Relaxed structures: amorphous Si37La36Hf27 oxide

A learned potential made each cell by melting and quenching, and DFT then relaxed it at 0 K.

A cell of the glass, with its volume free (Hf10La12O64Si13), relaxed in r2SCAN+rVV10:
99
Lattice="11.2161 0 0 0 11.2161 0 0 0 11.2161" pbc="T T T"
O 4.141 3.52 0.011
Si 7.549 4.707 0.133
O 7.405 9.039 0.087
O 7.023 3.126 0.286
O 2.371 8.139 0.6
Si 2.781 2.963 0.748
Hf 0.293 7.92 0.706
O 4.485 9.638 0.674
O 2.13 4.501 1.085
Hf 8.291 1.705 1.222
O 6.983 0.255 1.456
La 6.952 7.292 1.493
O 8.124 5.159 1.604
O 10.035 0.803 1.742
O 9.725 7.581 1.692
O 0.429 9.869 1.681
O 4.643 6.665 1.853
O 2.88 2.316 2.22
O 0.889 6.541 2.353
Si 1.435 5.039 2.475
La 2.965 10.347 2.776
O 8.244 2.764 2.949
O 0.4 3.867 2.984
Si 9.415 7.925 3.234
Si 4.539 7.294 3.342
Hf 10.7 10.931 3.297
O 5.705 8.473 3.427
O 3.089 7.994 3.535
O 9.203 9.493 3.456
O 8.069 7.111 3.649
La 9.345 4.834 3.674
O 1.178 0.858 3.785
O 2.353 5.167 3.844
Hf 1.917 2.675 3.996
La 6.81 10.558 3.997
O 1.115 9.354 4.113
O 4.523 11.128 4.109
O 9.002 0.629 4.232
O 10.503 7.255 4.245
Si 8.265 2.051 4.454
O 4.932 6.231 4.494
Hf 1.455 7.18 4.505
O 6.76 1.675 4.901
O 3.64 2.809 4.951
O 9.152 3.054 5.342
O 10.927 10.808 5.624
Si 0.902 9.755 5.698
O 0.32 5.607 5.776
La 6.722 7.136 5.825
O 8.694 5.738 5.89
O 1.327 3.241 6.013
La 4.769 1.22 6.093
La 3.675 4.941 6.06
O 2.754 7.13 6.092
O 0.474 8.286 6.223
Hf 10.023 7.147 6.374
O 6.278 10.557 6.442
O 2.265 10.064 6.485
O 5.877 5.038 6.706
O 8.6 8.391 6.812
Si 0.613 4.431 6.878
La 10.655 1.394 7.062
O 5.044 8.4 7.146
Hf 3.027 8.49 7.6
O 10.661 3.68 7.656
Si 5.551 9.859 7.711
O 8.527 1.982 8.031
La 8.525 4.393 7.986
O 1.426 5.2 8.108
O 4.124 10.634 8.083
Si 5.804 5.441 8.322
O 10.363 6.586 8.309
O 7 6.543 8.378
O 4.183 2.183 8.458
O 1.044 0.826 8.628
O 4.264 5.758 8.638
O 1.52 7.769 8.626
O 6.274 3.999 8.967
Si 0.673 6.45 8.972
O 9.291 10.903 9.039
O 6.435 9.769 9.054
Hf 2.913 0.841 9.346
Si 8.494 1.065 9.342
La 8.563 8.494 9.253
O 3.867 8.332 9.655
O 6.964 0.972 9.914
Hf 5.477 2.512 10.072
O 8.668 4.865 10.22
O 10.597 8.905 10.492
O 2.321 10.4 10.467
O 9.307 1.684 10.631
O 0.667 6.318 10.58
O 4.578 0.783 10.687
La 11.15 11.194 10.831
O 2.028 1.997 10.906
Si 3.247 9.144 10.898
La 3.769 6.04 10.965
Hf 6.111 10.54 11.004
O 6.243 5.7 11.099

A cell of the glass, with its volume free (Hf9La14O65Si13), relaxed in r2SCAN+rVV10:
101
Lattice="11.3406 0 0 0 11.3406 0 0 0 11.3406" pbc="T T T"
O 4.629 2.356 0.231
O 4.128 7.892 0.156
O 9.154 9.918 0.184
Hf 11.079 10.471 0.326
O 10.388 0.991 0.396
O 8.007 2.508 0.35
La 6.452 4.133 0.715
Si 5.068 9.119 0.744
La 1.995 4.08 0.88
O 10.538 4.366 0.9
O 1.523 6.701 1.039
O 6.587 8.647 0.956
O 4.198 5.506 1.28
La 3.609 0.441 1.521
O 1.395 10.712 1.709
La 9.548 2.374 2.025
O 2.149 2.23 2.078
O 4.204 9.458 2.084
La 10.813 6.627 2.166
O 7.661 0.434 2.532
O 10.574 9.808 2.453
La 8.17 9.494 2.646
O 8.655 7.158 2.715
O 7.292 4.547 2.786
La 3.227 7.416 2.775
O 0.772 4.781 3.086
Si 0.445 10.715 3.069
O 0.06 0.9 3.477
O 5.523 6.992 3.83
O 0.844 7.535 3.777
O 3.405 0.605 3.876
Hf 7.414 6.14 3.858
Si 7.753 0.772 4.117
Hf 1.916 2.061 4.064
O 8.734 2.052 4.278
O 1.132 10.095 4.415
O 5.252 9.632 4.493
O 3.271 3.424 4.61
Si 0.256 4.652 4.612
O 9.95 5.001 4.684
O 6.296 1.041 4.8
O 7.426 8.231 4.903
O 8.508 10.879 4.9
O 0.366 3.113 5.016
Si 5.796 8.197 4.958
O 2.975 7.414 5.188
Si 1.345 7.261 5.292
Hf 4.622 11.3 5.401
O 0.969 5.697 5.626
O 1.579 0.99 5.833
O 7.76 5.659 5.82
Si 1.51 10.691 5.878
La 10.185 1.436 6.072
Si 3.907 3.265 6.092
Si 9.096 4.803 6.125
O 4.289 1.704 6.443
O 5.282 4.06 6.395
O 5.266 7.85 6.444
O 2.986 10.19 6.375
O 8.678 3.327 6.592
O 1.05 8.229 6.561
O 0.32 10.692 7.015
La 6.694 2.053 7.067
O 2.654 3.483 7.139
La 7.931 9.593 7.118
O 5.801 10.997 7.134
O 10.073 5.349 7.313
Hf 3.247 8.081 7.28
O 8.608 0.702 7.726
La 6.016 5.963 7.821
O 3.645 6.196 7.849
O 11.274 2.934 7.862
O 7.454 7.544 8.312
Si 10.865 4.401 8.396
La 1.626 1.417 8.492
O 9.737 8.976 8.563
O 4.29 9.083 8.636
Hf 0.257 9.36 8.58
Hf 2.815 4.575 8.759
O 0.802 5.319 8.944
O 1.835 8.059 8.879
Hf 5.254 10.678 9.112
O 4.624 3.594 9.195
O 3.765 0.92 9.444
O 7.124 10.107 9.446
O 6.184 1.491 9.459
O 9.844 4.135 9.644
O 0.416 11.07 9.704
Si 4.743 2.154 9.96
O 2.031 3.155 10.05
La 8.465 0.702 10.225
O 2.94 5.839 10.429
O 5.651 5.983 10.376
Hf 1.101 6.964 10.412
La 8.185 8.004 10.366
O 0.285 8.751 10.725
O 10.478 6.475 10.8
Si 9.706 5.021 10.994
Si 4.323 6.311 11.191
O 4.913 10.467 11.194
O 8.206 5.507 11.257

A cell of the glass, with its volume free (Hf10La12O64Si13), relaxed in r2SCAN+rVV10:
99
Lattice="11.1164 0 0 0 11.1164 0 0 0 11.1164" pbc="T T T"
La 4.558 2.057 0.006
Si 10.3 5.808 0.045
Si 10.589 1.821 0.198
O 10.413 0.21 0.374
Hf 2.681 7.885 0.364
O 2.582 0.881 0.476
O 2.816 3.783 0.685
Hf 5.705 9.926 1.089
O 4.628 6.246 1.287
O 3.743 9.298 1.308
O 7.92 10.235 1.3
O 10.897 2.833 1.414
O 7.201 6.074 1.413
La 10.195 8.702 1.428
O 10.331 6.287 1.564
O 4.946 0.554 1.941
O 2.145 6.672 1.852
La 7.952 3.927 2.151
Hf 3.197 4.925 2.245
O 4.816 3.581 2.475
La 2.496 10.961 2.517
Hf 5.938 6.734 2.718
O 6.227 8.693 2.653
O 0.908 9.289 2.663
O 7.226 1.85 2.903
Si 0.204 3.378 2.913
O 1.48 4.345 3.132
Hf 5.297 1.923 3.519
O 9.935 3.976 3.476
O 0.66 1.974 3.619
La 7.728 10.672 3.721
O 4.007 6.319 3.825
O 6.763 5.129 3.989
O 9.383 9.101 3.974
La 1.725 7.75 4.078
O 3.241 1.725 4.156
O 5.498 0.075 4.439
O 3.381 9.53 4.408
Si 1.756 1.761 4.818
O 1.334 0.217 5.164
O 6.138 2.855 5.241
Si 4.586 10.14 5.286
Si 6.09 4.555 5.404
Si 4.078 6.096 5.447
O 10.96 6.866 5.35
La 9.36 5.084 5.533
O 4.36 4.465 5.578
O 8.223 7.133 5.837
Hf 9.789 8.438 5.816
O 5.624 9.012 5.784
O 5.63 6.375 5.853
O 7.752 0.615 5.986
O 1.647 2.71 6.087
O 9.31 2.786 6.209
O 2.796 6.659 6.156
O 0.842 9.025 6.263
O 10.08 10.647 6.319
Si 0.645 10.618 6.441
O 4.063 11.029 6.601
O 7.079 4.502 6.704
Hf 7.513 2.462 6.95
Hf 6.682 7.817 6.961
O 8.092 9.369 7.013
Si 8.61 10.896 7.065
La 3.669 2.985 7.38
O 10.587 5.041 7.414
La 0.951 6.62 7.712
O 0.929 0.341 7.767
O 5.824 1.548 7.806
La 10.991 2.826 7.816
Si 4.84 0.267 8.008
O 10.129 7.993 7.972
O 1.916 4.198 8.235
O 5.115 7.444 8.348
O 8.627 0.592 8.456
O 5.557 9.999 8.476
O 8.35 3.281 8.685
O 7.646 7.211 8.755
O 3.706 0.915 8.989
Si 9.037 7.931 9.17
Si 4.815 8.755 9.257
O 4.292 3.94 9.482
O 3.282 9.093 9.596
O 8.833 9.37 9.899
La 1.615 10.862 9.923
O 0.37 2.159 10.044
Hf 2.42 4.672 10.093
O 3.201 6.454 10.106
Si 8.257 3.442 10.243
O 0.547 5.444 10.376
La 5.826 5.948 10.352
O 9.667 7.103 10.411
Hf 8.273 11.11 10.598
O 6.308 0.229 10.728
O 5.612 8.494 10.677
O 6.813 3.64 10.926
O 9.218 4.574 10.915
O 8.909 2.077 10.987
O 0.989 8.754 11.014

A cell of the glass, with its volume free (Hf9La12O62Si13), relaxed in r2SCAN+rVV10:
96
Lattice="11.1365 0 0 0 11.1365 0 0 0 11.1365" pbc="T T T"
O 3.49 1.451 0.218
La 5.849 1.197 0.71
Hf 9.917 1.736 0.684
La 0.075 4.702 0.717
O 0.771 8.994 0.67
O 0.7 2.293 0.813
Si 10.346 8.729 0.992
O 6.77 10.004 1.194
O 3.419 8.965 1.273
O 10.041 7.165 1.407
O 8.216 1.172 1.633
O 8.348 5.109 1.592
O 3.046 3.793 1.839
O 7.39 7.611 1.759
Si 1.948 9.411 1.788
Hf 2.286 1.782 1.882
O 5.769 3.667 1.898
Si 8.63 6.623 2.091
O 1.79 10.987 2.093
O 9.809 9.689 2.227
O 4.392 6.095 2.297
Si 4.429 4.468 2.401
O 9.969 3.009 2.505
Hf 8.017 10.6 2.741
La 5.165 8.257 2.809
O 0.38 5.2 2.911
O 1.51 8.538 3.097
La 7.731 3.129 3.236
O 6.323 0.748 3.299
O 3.866 1.573 3.328
O 8.985 6.638 3.673
O 1.423 2.22 3.777
La 2.129 6.35 3.857
Si 4.92 0.633 4.119
Hf 0.034 3.593 4.073
O 4.275 4.312 4.094
O 7.254 9.311 4.062
O 9.201 0.299 4.317
O 4.442 10.258 4.365
O 7.167 4.894 4.594
La 11.032 9.513 4.643
O 4.042 7.571 4.922
Hf 3.076 3.035 5.02
Si 8.248 6.036 4.997
O 1.609 4.385 5.1
O 9.761 2.747 5.243
O 7.21 7.228 5.499
O 0.662 7.399 5.455
Si 9.061 1.324 5.578
O 4.918 1.52 5.564
O 7.468 1.803 5.57
Si 7.523 8.855 5.616
O 1.733 10.206 5.642
Hf 3.394 9.254 5.982
O 9.296 5.61 6.1
La 5.258 5.602 6.222
O 9.019 9.075 6.164
O 6.366 9.5 6.514
Si 6.162 2.004 6.56
O 3.612 3.814 6.708
O 9.494 0.785 7.028
Si 0.952 7.38 7.046
O 6.162 3.465 7.168
O 2.421 7.986 7.294
O 0.913 5.86 7.652
O 4.085 9.809 7.746
O 6.449 0.968 7.786
O 11.011 8.237 7.922
O 6.628 6.597 7.992
La 9.026 6.521 8.215
Hf 5.912 10.27 8.312
O 4.183 6.198 8.41
La 9.938 10.158 8.61
O 3.503 1.599 8.705
La 8.414 2.387 8.742
O 8.181 4.533 8.985
La 3.789 3.784 9.078
Si 5.566 6.529 9.207
O 7.613 9.599 9.158
Si 0.983 5.644 9.272
O 1.594 4.209 9.711
La 3.021 8.528 9.725
O 10.577 5.694 9.803
Si 3.391 0.57 9.918
O 2.184 10.66 9.911
O 5.513 8.01 9.987
O 4.893 10.916 10.047
O 9.655 0.81 10.072
O 1.765 6.743 10.153
O 5.624 5.278 10.275
O 6.755 2.699 10.451
O 7.885 6.691 10.47
Hf 7.486 4.648 10.83
O 9.421 9.038 10.842
Hf 7.365 8.539 10.914
O 9.316 3.356 10.983

A cell of the glass, with its volume free (Hf10La14O67Si13), relaxed in r2SCAN+rVV10:
104
Lattice="11.2734 0 0 0 11.2734 0 0 0 11.2734" pbc="T T T"
O 2.925 2.162 0.017
O 0.097 7.03 0.238
O 8.381 7.23 0.219
O 5.873 1.937 0.291
Hf 0.445 5.095 0.31
Si 6.884 7.804 0.377
Hf 5.585 10.945 0.587
La 1.89 8.521 0.703
O 0.039 3.095 0.885
Si 11.209 1.515 1.22
O 8.275 2.357 1.261
O 2.298 4.938 1.309
O 4.487 9.245 1.281
Si 2.888 1.58 1.515
O 3.863 0.363 1.829
O 1.362 1.034 1.875
O 5.614 4.555 1.923
O 6.913 7.856 2.021
O 10.77 5.319 2.234
Hf 9.643 3.659 2.278
La 4.823 6.923 2.311
O 9.213 10.216 2.291
O 3.289 2.808 2.531
La 9.132 7.154 2.451
O 10.299 1.6 2.569
O 6.146 10.89 2.615
O 8.084 4.87 2.669
Si 2.616 4.288 2.821
O 2.803 8.242 2.916
La 7.979 0.765 3.196
Si 6.589 4.347 3.198
O 11.183 8.71 3.214
Hf 4.24 10.006 3.257
O 3.525 5.316 3.624
Si 9.988 9.775 3.607
O 1.34 3.862 3.754
O 6.739 2.874 3.888
O 5.192 8.438 4.145
O 2.382 10.461 4.247
O 9.985 3.544 4.272
O 6.251 5.397 4.421
La 0.5 1.612 4.525
Hf 1.578 8.497 4.466
O 8.906 8.867 4.483
O 10.39 10.998 4.583
Hf 0.078 5.07 4.861
O 9.76 6.277 4.896
O 1.324 6.583 5.05
O 4.778 10.948 5.132
O 7.578 0.467 5.654
La 4.307 6.162 5.728
La 6.639 9.46 5.749
La 5.37 1.924 5.942
O 2.956 8.467 5.978
La 8.124 4.735 6.107
O 0.229 9.143 6.094
Hf 9.82 7.93 6.194
O 9.962 1.513 6.286
O 3.871 3.7 6.284
Hf 3.022 10.611 6.293
O 1.24 0.396 6.388
O 7.875 7.223 6.496
O 0.003 4.414 6.749
Si 8.409 1.334 6.798
O 7.5 2.652 6.949
Hf 10.675 10.939 6.957
O 3.803 0.945 7.243
O 5.414 7.842 7.213
O 6.275 5.474 7.432
O 9.147 9.482 7.354
O 2.999 5.603 7.704
Si 6.746 6.995 7.681
O 10.79 7.084 7.673
Si 3.263 3.987 7.773
La 1.754 7.603 7.968
O 1.81 3.174 8.086
O 6.354 10.223 8.053
O 8.711 0.515 8.168
O 2.813 9.85 8.163
Si 0.388 3.986 8.292
O 8.813 5.01 8.524
O 0.125 0.01 8.793
O 10.471 3.058 8.948
O 4.195 3.463 8.977
O 7.379 7.751 8.978
La 2.634 0.77 9.24
Hf 7.925 10.165 9.164
La 4.719 8.768 9.43
O 0.671 5.112 9.472
Si 9.191 3.883 9.616
La 9.681 6.99 9.69
O 7.932 2.919 10.002
O 2.749 7.692 10.09
O 9.819 9.628 10.103
Si 10.992 10.731 10.276
O 4.363 10.915 10.319
O 7.538 0.325 10.777
O 6.705 9.313 10.949
O 1.16 10.306 10.859
O 9.696 4.686 10.973
La 4.632 3.909 11.144
Si 7.475 1.907 11.188
O 5.613 6.89 11.194
O 10.577 0.712 11.262

A cell of the glass, with its volume free (Hf9La12O62Si13), relaxed in r2SCAN+rVV10:
96
Lattice="10.9692 0 0 0 10.9692 0 0 0 10.9692" pbc="T T T"
La 6.824 6.264 0.033
O 0.689 10.749 0.247
O 2.9 1.653 0.533
Hf 4.773 3.231 0.588
La 8.22 2.524 0.708
O 2.892 4.194 0.817
Si 1.859 2.926 0.861
O 4.632 10.319 1.031
O 4.66 7.282 1.144
Hf 2.451 10.554 1.091
O 5.943 1.587 1.226
La 2.199 6.549 1.375
La 10.009 8.692 1.421
O 6.386 4.154 1.483
O 9.614 3.968 1.689
O 8.057 7.472 1.9
Si 5.527 0.283 2.029
O 10.784 6.181 2.243
O 1.767 8.787 2.16
O 1.162 2.775 2.251
O 9.396 0.881 2.549
O 4.399 3.208 2.769
Si 4.784 7.313 2.8
O 6.935 10.808 2.768
Si 9.957 4.94 2.926
O 1.711 0.092 2.965
O 5.11 8.815 3.138
O 4.465 0.596 3.25
O 6.088 6.322 3.207
O 7.556 2.406 3.438
O 3.409 6.721 3.45
Si 7.67 6.902 3.369
Si 8.102 0.844 3.496
Si 1.355 9.561 3.545
Hf 6.266 3.894 3.593
O 8.455 5.454 3.555
O 10.718 9.359 3.65
Si 4.071 2.048 3.911
La 0.367 1.842 4.045
O 10.648 4.191 4.174
O 7.901 7.964 4.55
O 2.713 2.115 4.749
O 2.264 9.186 4.815
O 5.267 2.542 4.905
La 5.976 9.678 4.932
O 8.242 0.249 4.997
O 6.311 4.785 5.425
Hf 2.608 7.2 5.594
O 0.447 7.37 5.672
O 4.655 7.571 5.769
La 9.804 9.083 5.844
O 2.29 5.257 5.904
O 0.058 0.156 6.024
La 10.799 5.238 6.334
O 4.581 10.788 6.386
O 8.666 3.8 6.468
La 3.815 3.593 6.586
Si 7.316 4.626 6.701
La 2.328 10.506 6.957
La 9.267 1.465 7.189
O 7.517 6.161 7.23
O 6.477 9.012 7.182
O 0.246 3.113 7.265
Hf 5.759 7.137 7.362
O 2.485 8.076 7.45
O 6.681 1.37 7.589
O 2.759 1.665 7.733
O 4.363 5.69 7.827
O 6.406 3.878 7.862
O 8.747 10.012 8.034
Hf 5.718 10.646 8.014
O 0.226 6.218 8.529
Si 6.74 2.54 8.737
Hf 1.364 2.574 8.726
O 0.511 9.522 8.825
O 2.812 4.018 8.866
O 10.951 1.053 8.996
O 4.101 10.189 9.024
Hf 1.392 7.694 9.126
O 8.252 2.308 9.288
Si 3.738 5.292 9.278
O 5.502 7.505 9.355
Si 8.243 9.454 9.494
O 5.601 2.374 9.848
O 6.696 9.964 9.846
Si 10.85 10.644 9.815
O 2.796 6.43 9.941
O 8.452 7.955 10.062
O 4.916 4.882 10.316
O 8.286 4.723 10.407
Hf 4.669 8.929 10.459
O 9.349 10.328 10.462
O 0.767 3.194 10.63
La 10.34 5.306 10.556
O 2.703 8.935 10.77
O 0.385 7.468 10.951
